Relaxed crystal structures

La3SbI3 (I4132), relaxed in r2SCAN+rVV10:
{"group": "I4_132", "cell": {"a": 12.857}, "sites": [["La", "24g", 0.125, 0.1164, 0.3664], ["Sb", "8a", 0.125, 0.125, 0.125], ["I", "24h", 0.125, 0.384, 0.866]]}

Ac3SnI3 (I4132), relaxed in r2SCAN+rVV10:
{"group": "I4_132", "cell": {"a": 13.351}, "sites": [["Ac", "24g", 0.125, 0.1163, 0.3663], ["Sn", "8a", 0.125, 0.125, 0.125], ["I", "24h", 0.125, 0.3842, 0.8658]]}

La3GeI3 (I4132), relaxed in r2SCAN+rVV10:
{"group": "I4_132", "cell": {"a": 12.648}, "sites": [["La", "24g", 0.125, 0.1112, 0.3612], ["Ge", "8a", 0.125, 0.125, 0.125], ["I", "24h", 0.125, 0.3851, 0.8649]]}

La3GaI3 (I4132), relaxed in r2SCAN+rVV10:
{"group": "I4_132", "cell": {"a": 12.717}, "sites": [["La", "24h", 0.125, 0.3876, 0.8624], ["Ga", "8b", 0.875, 0.875, 0.875], ["I", "24g", 0.125, 0.1151, 0.3651]]}

La3PI3 (I4132), relaxed in r2SCAN+rVV10:
{"group": "I4_132", "cell": {"a": 12.468}, "sites": [["La", "24g", 0.125, 0.1076, 0.3576], ["P", "8a", 0.125, 0.125, 0.125], ["I", "24h", 0.125, 0.3863, 0.8637]]}

La3SnI3 (I4132), relaxed in r2SCAN+rVV10:
{"group": "I4_132", "cell": {"a": 12.913}, "sites": [["La", "24g", 0.125, 0.1169, 0.3669], ["Sn", "8a", 0.125, 0.125, 0.125], ["I", "24h", 0.125, 0.3834, 0.8666]]}

La3SiI3 (I4132), relaxed in r2SCAN+rVV10:
{"group": "I4_132", "cell": {"a": 12.638}, "sites": [["La", "24g", 0.125, 0.1104, 0.3604], ["Si", "8a", 0.125, 0.125, 0.125], ["I", "24h", 0.125, 0.3851, 0.8649]]}

LaGe (Pnma), no spin, relaxed in r2SCAN+rVV10:
{"group": "Pnma", "cell": {"a": 8.491, "b": 4.118, "c": 6.102}, "sites": [["La", "4c", 0.1809, 0.25, 0.1161], ["Ge", "4c", 0.0367, 0.25, 0.6314]]}
